Relaxed structures from a DFT study of the Al vacancy at the threading screw (c-type) dislocation in AlN (P63mc)

They can include metastable forms and reference structures, such as a clean host or a free molecule. Learned potentials proposed many of the starting structures, and made any amorphous part.

The defect in the dipole's cell (Al335N336, charge -1), relaxed in r2SCAN:
671
Lattice="17.0646 -18.8737 2.4891 20.2065 18.8737 -2.4891 0 0 9.9566" pbc="T T T"
N 17.382 11.687 -1.383
N 26.646 11.675 -1.406
N 15.871 14.336 -1.418
N 20.457 11.705 -1.235
N 23.552 11.696 -1.242
N 18.919 14.424 -1.164
Al 14.235 9.916 -1.075
N 22.008 14.41 -1.068
Al 15.802 7.241 -0.855
Al 26.672 9.872 -0.857
Al 15.802 12.566 -0.893
Al 17.352 9.905 -0.805
N 20.462 17.116 -0.821
Al 18.899 7.204 -0.67
Al 25.115 7.185 -0.736
Al 20.449 9.903 -0.677
Al 23.559 9.89 -0.694
Al 18.895 12.61 -0.67
Al 25.118 12.576 -0.674
Al 17.348 4.515 -0.577
Al 22.006 7.196 -0.632
Al 22.004 12.592 -0.592
Al 17.348 15.305 -0.62
Al 20.454 4.502 -0.483
Al 23.571 4.49 -0.529
Al 20.449 15.286 -0.419
N 34.363 1.833 -0.127
N 4.91 4.51 -0.1
Al 1.798 0.886 0.108
Al 4.895 0.885 0.097
N 7.978 4.622 0.089
Al 14.121 -0.925 0.196
Al 26.621 -0.931 0.185
Al 35.96 0.902 0.197
N 9.333 2.081 0.169
Al 7.939 0.933 0.251
N 31.082 1.817 0.347
N 32.832 4.478 0.361
N 9.598 7.219 0.377
Al 15.772 -3.584 0.494
Al 32.764 0.996 0.453
Al 6.454 3.602 0.482
N 11.156 9.905 0.494
N 11.07 -4.512 0.613
Al 29.822 -1.435 0.623
N 11.158 4.516 0.572
Al 11.064 1.505 0.666
N 12.711 7.22 0.728
Al 28.13 -3.708 0.805
Al 12.669 -3.535 0.83
N 29.728 4.494 0.797
Al 7.982 6.361 0.793
N 14.261 9.92 0.827
Al 9.45 3.782 0.873
N 28.196 7.179 0.924
N 31.674 -1.919 0.966
N 12.872 1.97 1.029
N 15.818 7.227 1.046
N 26.639 9.869 1.044
N 15.802 12.635 0.999
N 7.981 -4.494 1.067
Al 31.299 3.529 1.12
N 26.624 4.478 1.145
N 14.282 4.566 1.076
Al 11.121 6.322 1.142
N 17.361 9.924 1.094
Al 11.135 -6.296 1.199
Al 29.758 -6.257 1.183
N 9.562 -1.743 1.233
N 18.901 7.197 1.231
N 25.088 7.183 1.161
N 20.451 9.908 1.225
N 23.545 9.896 1.207
N 18.906 12.626 1.231
N 25.095 12.593 1.23
N 4.903 -4.478 1.347
N 28.212 1.718 1.28
N 17.346 4.484 1.324
N 21.995 7.191 1.271
Al 12.677 9.022 1.273
N 22 12.607 1.309
N 17.359 15.317 1.265
Al 9.577 -9.006 1.353
N 20.443 4.48 1.42
N 23.544 4.476 1.375
Al 29.778 6.273 1.365
Al 14.22 11.723 1.405
Al 9.568 -3.626 1.524
Al 31.368 -3.642 1.511
N 6.43 -1.777 1.533
N 34.427 -1.698 1.536
N 25.086 1.771 1.55
Al 12.705 3.694 1.542
Al 14.238 6.361 1.547
Al 28.222 8.969 1.5
N 20.45 15.307 1.48
Al 8.019 -6.31 1.567
N 15.771 1.754 1.565
Al 28.204 3.591 1.609
Al 15.786 9.031 1.58
Al 15.734 14.455 1.633
N 3.353 -1.767 1.668
N 18.882 1.773 1.653
N 21.991 1.772 1.659
Al 26.661 6.284 1.665
Al 25.103 8.978 1.727
Al 26.652 11.645 1.678
Al 17.327 11.726 1.695
Al 17.334 6.311 1.788
Al 18.887 9.009 1.771
Al 21.995 8.997 1.822
Al 20.435 11.705 1.844
Al 23.549 11.686 1.836
Al 6.468 -3.613 1.921
Al 15.774 3.617 1.896
Al 20.442 6.301 1.896
Al 23.552 6.292 1.858
Al 18.861 14.406 1.934
N 17.304 -0.929 1.98
N 20.427 -0.923 1.96
N 23.535 -0.931 1.974
N 1.796 0.928 2.01
N 4.9 0.932 2.004
Al 25.109 3.596 1.96
Al 21.992 14.385 2.011
Al 3.355 -3.599 2.069
N 14.097 -0.976 2.115
N 26.589 -0.95 2.051
N 7.945 0.943 2.117
Al 29.59 0.856 2.133
N 35.951 0.941 2.083
Al 18.885 3.607 2.057
Al 21.997 3.601 2.074
N 18.871 -3.613 2.249
N 21.987 -3.612 2.248
Al 7.879 -0.884 2.23
Al 10.667 -0.712 2.208
Al 26.598 0.879 2.196
Al 14.14 0.951 2.176
Al 32.819 -0.983 2.265
Al 4.891 -0.911 2.341
Al 17.32 0.914 2.322
Al 20.438 0.911 2.348
Al 23.548 0.907 2.327
N 32.779 0.943 2.317
Al 20.427 17.071 2.261
N 18.861 -14.379 2.364
N 20.427 -6.297 2.428
N 15.753 -3.622 2.39
N 25.102 -3.617 2.368
Al 1.797 -0.91 2.377
N 29.693 -0.945 2.403
Al 35.966 -0.91 2.356
N 10.973 1.005 2.429
N 6.473 3.626 2.389
N 15.729 -14.392 2.496
N 20.42 -11.681 2.496
N 18.867 -8.997 2.53
N 21.977 -8.976 2.543
N 17.316 -6.306 2.498
N 23.544 -6.298 2.501
N 17.305 -11.703 2.551
N 23.52 -11.64 2.596
Al 18.875 -1.78 2.65
N 15.762 -9.015 2.662
N 25.1 -8.983 2.703
N 14.209 -6.348 2.708
N 26.651 -6.308 2.726
N 12.639 -3.688 2.736
N 28.196 -3.685 2.652
Al 15.745 -1.769 2.723
Al 21.988 -1.779 2.651
Al 25.082 -1.777 2.747
Al 3.348 1.78 2.691
N 9.555 3.706 2.733
N 8.027 6.337 2.694
N 14.196 -11.697 2.759
Al 6.432 1.789 2.778
Al 17.316 -15.3 2.927
Al 20.419 -15.295 2.874
N 12.645 -9.007 2.927
Al 20.435 -4.476 2.896
Al 28.133 -1.812 2.931
Al 34.384 1.695 2.942
Al 17.331 -4.483 2.965
Al 23.543 -4.475 2.959
Al 9.492 1.861 3.043
N 31.33 3.579 3.019
Al 4.906 4.489 2.975
N 11.163 6.293 3.044
Al 18.875 -12.603 3.06
Al 21.971 -12.582 3.083
N 11.084 -11.698 3.069
Al 20.428 -9.887 3.111
Al 18.883 -7.188 3.072
Al 21.982 -7.171 3.079
N 11.088 -6.313 3.101
N 29.778 -6.269 3.079
Al 14.221 -15.315 3.185
Al 15.771 -12.617 3.195
Al 17.332 -9.911 3.169
Al 23.52 -9.858 3.206
Al 15.791 -7.216 3.21
Al 25.083 -7.177 3.236
Al 14.245 -4.545 3.184
Al 26.633 -4.486 3.203
Al 7.978 4.534 3.22
N 12.717 8.994 3.175
N 9.54 -9.004 3.253
Al 12.726 -1.962 3.316
N 29.75 6.257 3.265
N 14.27 11.709 3.301
Al 14.23 -9.909 3.37
Al 26.639 -9.858 3.439
N 9.428 -3.73 3.393
N 31.265 -3.498 3.381
N 12.674 3.538 3.441
Al 32.908 4.489 3.392
N 14.253 6.289 3.442
Al 9.57 7.213 3.448
N 28.197 8.968 3.401
Al 12.671 -12.609 3.474
Al 12.682 -7.215 3.503
Al 28.193 -7.163 3.517
N 7.962 -6.338 3.469
N 28.101 3.69 3.485
N 15.81 9 3.478
N 15.797 14.482 3.511
Al 29.696 -4.47 3.644
N 26.617 6.311 3.566
N 25.082 8.989 3.628
Al 11.132 9.918 3.576
N 17.352 11.725 3.59
N 26.636 11.661 3.58
Al 11.125 -9.913 3.673
Al 11.103 -4.523 3.68
Al 31.526 1.831 3.678
Al 11.078 4.514 3.669
N 17.348 6.283 3.687
N 18.899 8.999 3.671
N 21.991 8.996 3.725
N 20.439 11.719 3.748
N 23.543 11.704 3.738
N 6.431 -3.579 3.832
N 10.964 -1.372 3.802
N 15.788 3.572 3.788
Al 29.779 4.441 3.844
N 20.442 6.285 3.796
N 23.534 6.281 3.761
Al 12.668 7.216 3.817
N 18.865 14.454 3.843
Al 9.569 -7.221 3.862
N 29.717 1.336 3.903
N 25.076 3.575 3.868
Al 14.231 9.925 3.904
N 21.996 14.419 3.913
N 3.341 -3.571 3.97
N 18.886 3.58 3.955
N 21.982 3.578 3.974
Al 28.226 7.172 3.993
Al 15.775 12.666 4.044
Al 30.897 -1.697 4.144
N 32.727 -1.014 4.133
N 7.903 -0.869 4.077
N 14.132 0.872 4.09
N 26.57 0.857 4.055
Al 14.203 4.505 4.13
Al 15.779 7.217 4.122
Al 26.664 9.864 4.126
Al 7.967 -4.601 4.183
Al 9.287 -2.057 4.211
N 4.879 -0.877 4.241
N 35.956 -0.888 4.227
N 17.311 0.88 4.215
N 20.428 0.883 4.247
N 23.524 0.879 4.226
Al 12.476 1.78 4.249
Al 28.002 1.983 4.24
Al 25.096 7.205 4.243
Al 17.332 9.925 4.164
N 20.457 17.136 4.163
N 1.791 -0.88 4.275
Al 26.628 4.554 4.255
Al 18.883 7.209 4.304
Al 21.993 7.202 4.347
Al 20.437 9.912 4.3
Al 23.549 9.899 4.285
Al 18.87 12.634 4.311
Al 25.114 12.58 4.306
Al 4.897 -4.504 4.426
Al 17.317 4.507 4.398
Al 21.993 12.6 4.387
Al 17.276 15.424 4.383
N 18.895 -1.811 4.55
Al 20.435 4.505 4.495
Al 23.545 4.499 4.453
N 15.809 -1.827 4.619
N 22.005 -1.807 4.553
N 25.127 -1.802 4.648
Al 34.351 -1.837 4.619
N 3.366 1.806 4.591
Al 15.714 1.81 4.585
Al 20.429 15.303 4.552
N 28.237 -1.889 4.75
Al 6.429 -1.81 4.67
N 6.509 1.811 4.68
Al 18.869 1.812 4.722
Al 21.988 1.808 4.738
Al 25.095 1.793 4.662
N 17.313 -15.269 4.827
N 20.426 -15.262 4.775
N 20.445 -4.499 4.797
Al 3.339 -1.807 4.753
N 17.333 -4.513 4.865
N 23.569 -4.495 4.862
N 34.319 1.647 4.859
N 9.686 1.866 4.9
N 4.93 4.499 4.879
N 18.875 -12.585 4.962
N 21.987 -12.567 4.985
N 20.436 -9.885 5.013
N 18.884 -7.202 4.974
N 21.999 -7.183 4.981
Al 20.451 -0.882 5.038
N 14.204 -15.317 5.084
N 15.757 -12.608 5.098
N 17.326 -9.914 5.071
N 23.547 -9.866 5.106
N 15.788 -7.243 5.111
N 25.118 -7.189 5.135
N 14.268 -4.625 5.081
N 26.697 -4.505 5.098
N 12.916 -2.082 5.149
Al 17.353 -0.881 5.052
Al 23.565 -0.88 5.063
Al 26.761 -0.923 5.119
Al 1.803 0.876 5.086
Al 4.926 0.881 5.086
N 8.053 4.525 5.111
Al 17.304 -17.103 5.224
Al 14.311 -0.931 5.222
Al 35.961 0.832 5.157
Al 8.122 0.928 5.182
N 14.209 -9.907 5.271
N 26.674 -9.874 5.339
Al 18.895 -3.579 5.327
Al 22.004 -3.575 5.325
N 32.884 4.51 5.286
N 9.611 7.21 5.347
Al 18.871 -14.403 5.442
N 12.654 -12.586 5.368
N 12.651 -7.225 5.407
N 28.245 -7.185 5.417
Al 25.12 -3.567 5.449
Al 20.44 -6.276 5.506
N 29.803 -4.482 5.535
Al 15.796 -3.601 5.456
Al 6.476 3.586 5.476
N 11.163 9.908 5.476
Al 15.771 -14.428 5.591
Al 17.327 -11.715 5.631
Al 20.425 -11.689 5.574
N 11.095 -9.917 5.575
Al 18.882 -8.993 5.607
Al 21.981 -8.969 5.623
Al 17.342 -6.294 5.572
Al 23.548 -6.267 5.583
N 11.091 -4.515 5.58
Al 32.954 0.315 5.616
N 31.637 1.758 5.59
N 11.178 4.513 5.563
Al 23.517 -11.659 5.683
Al 15.795 -9.02 5.742
Al 11.189 -1.499 5.651
N 29.779 4.417 5.75
N 12.708 7.209 5.714
Al 14.235 -11.704 5.833
Al 25.09 -8.967 5.782
N 9.541 -7.217 5.764
Al 14.27 -6.36 5.802
Al 26.656 -6.263 5.798
Al 28.227 -3.473 5.752
Al 29.77 1.372 5.844
Al 9.579 3.541 5.793
Al 8.021 6.308 5.765
N 14.266 9.908 5.804
Al 12.802 -3.777 5.866
N 28.209 7.172 5.894
Al 12.68 -9.016 6.005
N 9.379 -1.965 6.024
N 30.899 -1.627 6.015
N 14.269 4.499 6.014
N 15.812 7.207 6.018
N 26.654 9.885 6.026
N 15.851 12.591 5.952
N 7.967 -4.559 6.088
N 27.994 1.92 6.068
Al 31.457 3.593 6.112
Al 11.119 6.303 6.132
N 25.089 7.201 6.144
N 17.369 9.905 6.065
Al 11.13 -11.712 6.157
Al 11.132 -6.315 6.166
Al 29.746 -6.234 6.173
N 12.684 1.748 6.186
N 26.627 4.53 6.161
N 18.903 7.194 6.206
N 21.997 7.193 6.249
N 20.452 9.913 6.203
N 23.548 9.906 6.186
N 18.907 12.642 6.215
N 25.108 12.603 6.205
Al 9.578 -9.012 6.331
N 4.898 -4.47 6.327
N 17.346 4.487 6.302
Al 29.794 6.243 6.312
Al 12.682 9.014 6.251
N 22.006 12.616 6.287
N 17.354 15.418 6.312
Al 31.262 -3.439 6.404
N 20.447 4.481 6.397
N 23.546 4.476 6.353
Al 14.248 11.709 6.366
Al 9.545 -3.685 6.546
N 34.426 -1.649 6.463
N 15.819 1.782 6.49
Al 12.683 3.632 6.473
Al 14.233 6.319 6.501
Al 28.235 8.969 6.474
N 20.468 15.33 6.451
Al 8.012 -6.35 6.569
N 6.478 -1.747 6.567
N 25.109 1.745 6.565
N 18.898 1.776 6.625
N 22.002 1.77 6.64
Al 28.197 3.63 6.644
Al 15.789 9.014 6.552
Al 15.845 14.335 6.637
N 3.363 -1.759 6.655
Al 26.663 6.317 6.661
Al 18.895 9.001 6.748
Al 25.11 8.995 6.707
Al 17.353 11.692 6.671
Al 26.677 11.675 6.654
Al 17.336 6.31 6.765
Al 23.557 6.294 6.836
Al 22 9.001 6.8
Al 20.442 11.711 6.82
Al 23.559 11.695 6.813
Al 6.472 -3.607 6.901
N 20.455 -0.924 6.94
Al 15.78 3.62 6.874
Al 25.117 3.591 6.933
Al 20.446 6.3 6.873
Al 18.886 14.434 6.898
N 17.35 -0.929 6.958
N 23.583 -0.931 6.961
N 1.802 0.933 6.987
N 4.936 0.934 6.982
Al 18.891 3.608 7.031
Al 22.005 14.394 6.986
N 17.295 -17.083 7.124
Al 3.352 -3.593 7.052
N 26.81 -0.971 7.053
N 14.307 -0.939 7.086
N 8.148 0.978 7.103
N 35.931 0.953 7.067
Al 22.003 3.6 7.054
N 18.888 -3.615 7.229
N 22.006 -3.613 7.226
Al 8.111 -0.944 7.172
Al 11.577 0.728 7.171
Al 14.368 0.89 7.191
Al 26.729 0.912 7.173
Al 20.465 17.088 7.237
N 18.863 -14.391 7.344
N 25.136 -3.612 7.346
Al 4.926 -0.907 7.323
Al 35.923 -0.907 7.314
Al 17.358 0.915 7.296
Al 20.454 0.911 7.327
Al 23.569 0.906 7.312
N 20.436 -6.301 7.407
N 15.777 -3.626 7.363
N 11.286 -0.989 7.404
Al 1.802 -0.904 7.357
Al 30.767 -0.439 7.361
N 6.492 3.622 7.372
N 15.728 -14.43 7.489
N 17.306 -11.713 7.533
N 20.428 -11.689 7.476
N 18.872 -9.003 7.509
N 21.988 -8.985 7.523
N 17.325 -6.311 7.474
N 23.557 -6.294 7.483
N 23.544 -11.668 7.58
N 15.768 -9.013 7.642
Al 18.904 -1.782 7.632
Al 22.019 -1.781 7.628
N 14.209 -11.691 7.732
N 25.11 -8.984 7.681
N 14.225 -6.337 7.702
N 26.679 -6.301 7.692
N 12.697 -3.701 7.725
N 28.286 -3.612 7.675
Al 15.819 -1.786 7.743
Al 25.176 -1.765 7.682
N 29.776 1.098 7.716
Al 3.364 1.781 7.663
Al 6.499 1.772 7.713
N 9.608 3.689 7.7
N 8.039 6.347 7.657
N 32.708 0.559 7.804
Al 17.318 -15.323 7.909
Al 20.429 -15.3 7.852
N 12.649 -9.005 7.905
Al 17.346 -4.49 7.94
Al 20.449 -4.479 7.874
Al 23.565 -4.467 7.937
Al 34.377 1.705 7.949
Al 18.878 -12.61 8.04
Al 12.757 -1.852 8.022
N 31.334 3.664 7.988
Al 4.914 4.481 7.956
N 11.165 6.314 8.034
Al 14.198 -15.414 8.108
Al 21.982 -12.591 8.065
N 11.102 -11.704 8.057
Al 17.333 -9.917 8.15
Al 20.434 -9.892 8.09
Al 18.89 -7.193 8.05
Al 21.993 -7.174 8.057
N 11.094 -6.29 8.068
N 29.8 -6.263 8.078
Al 26.682 -4.476 8.136
Al 8.003 4.547 8.148
Al 15.768 -12.638 8.17
Al 23.535 -9.873 8.182
N 9.549 -8.992 8.232
Al 15.801 -7.215 8.197
Al 25.101 -7.172 8.205
Al 14.274 -4.53 8.211
Al 28.356 -1.841 8.18
N 29.744 6.264 8.217
N 12.718 9.003 8.151
Al 14.236 -9.907 8.349
N 31.493 -3.648 8.289
Al 9.519 1.967 8.29
N 12.823 3.734 8.343
N 14.282 11.693 8.268
Al 26.645 -9.865 8.415
N 9.579 -3.53 8.446
Al 32.917 4.486 8.42
N 14.292 6.342 8.402
Al 9.571 7.217 8.431
N 28.2 8.967 8.376
Al 12.702 -12.605 8.452
Al 12.685 -7.209 8.476
Al 28.208 -7.156 8.499
N 8.003 -6.283 8.465
Al 31.219 1.891 8.451
N 28.216 3.538 8.548
N 15.824 9.01 8.453
Al 29.825 -4.45 8.601
Al 11.147 4.527 8.628
N 26.648 6.272 8.558
N 25.096 8.98 8.606
Al 11.131 9.916 8.551
Al 11.13 -9.912 8.652
Al 11.175 -4.505 8.675
N 17.363 6.289 8.669
N 23.548 6.273 8.736
N 18.914 8.988 8.65
N 22.001 8.989 8.701
N 6.463 -3.566 8.793
N 30.086 -1.298 8.761
N 11.283 1.383 8.769
N 15.819 3.585 8.784
N 25.1 3.561 8.827
N 20.455 6.28 8.774
Al 12.683 7.228 8.783
Al 9.587 -7.205 8.851
N 18.907 3.579 8.932
Al 29.799 4.495 8.855
N 3.361 -3.568 8.95
N 32.926 -0.469 9.026
N 14.342 0.875 9.038
N 22.002 3.575 8.954
Al 28.233 7.176 8.979
Al 8.048 -4.495 9.14
Al 31.73 -1.989 9.097
N 8.12 -0.867 9.088
N 26.727 0.854 9.092
Al 14.282 4.609 9.127
N 4.939 -0.874 9.216
N 36.016 -0.819 9.227
N 17.367 0.88 9.196
N 20.456 0.882 9.226
N 23.568 0.877 9.207
Al 28.396 1.723 9.238
Al 12.96 2.066 9.172
Al 26.682 4.477 9.216
Al 9.773 -1.775 9.255
N 1.825 -0.869 9.254
Al 4.928 -4.493 9.4
N 18.87 -1.809 9.533
N 21.989 -1.811 9.527
Al 6.535 -1.803 9.585
N 15.731 -1.811 9.646
N 25.093 -1.823 9.578
Al 34.427 -1.656 9.585
N 3.349 1.813 9.563
N 6.438 1.828 9.61
Al 15.818 1.816 9.625
Al 25.167 1.793 9.606
Al 3.38 -1.802 9.723
Al 18.906 1.812 9.708
Al 22.02 1.804 9.714
N 17.31 -15.272 9.807
N 20.432 -15.261 9.751
N 17.309 -4.505 9.844
N 20.432 -4.499 9.775
N 23.553 -4.5 9.839
N 18.873 -12.586 9.939
N 12.551 -1.863 9.88
N 14.16 -15.34 10.015
N 21.989 -12.573 9.965
N 20.431 -9.887 9.991
N 18.873 -7.199 9.952
N 21.99 -7.186 9.957
N 26.641 -4.573 10.033
N 28.082 -1.997 10.043
Al 17.318 -0.879 10.041
Al 20.438 -0.884 10.015
Al 23.549 -0.888 10.025
N 15.749 -12.614 10.071
N 17.316 -9.909 10.05
N 23.542 -9.871 10.08
N 15.764 -7.214 10.095
N 25.103 -7.206 10.106
N 14.19 -4.526 10.102
Al 17.3 -17.105 10.203
N 14.206 -9.903 10.25
N 26.672 -9.871 10.317
Al 18.88 -3.579 10.305
Al 21.991 -3.577 10.303
Al 18.87 -14.404 10.419
N 12.663 -12.595 10.356
N 12.638 -7.214 10.375
N 28.239 -7.18 10.402
Al 25.1 -3.582 10.419
Al 15.749 -14.441 10.543
Al 20.432 -6.276 10.483
N 29.844 -4.468 10.501
Al 17.32 -11.716 10.605
Al 20.425 -11.691 10.551
N 11.095 -9.911 10.551
Al 18.877 -8.993 10.585
Al 21.977 -8.972 10.598
Al 17.331 -6.286 10.554
Al 23.538 -6.274 10.556
Al 23.52 -11.662 10.652
Al 15.784 -9.003 10.72
N 9.545 -7.208 10.749
Al 14.236 -11.701 10.816
Al 25.081 -8.977 10.758
Al 14.23 -6.305 10.772
Al 26.624 -6.302 10.784
Al 12.679 -9.004 10.982
Al 11.129 -11.707 11.124
N 17.299 -17.056 12.103
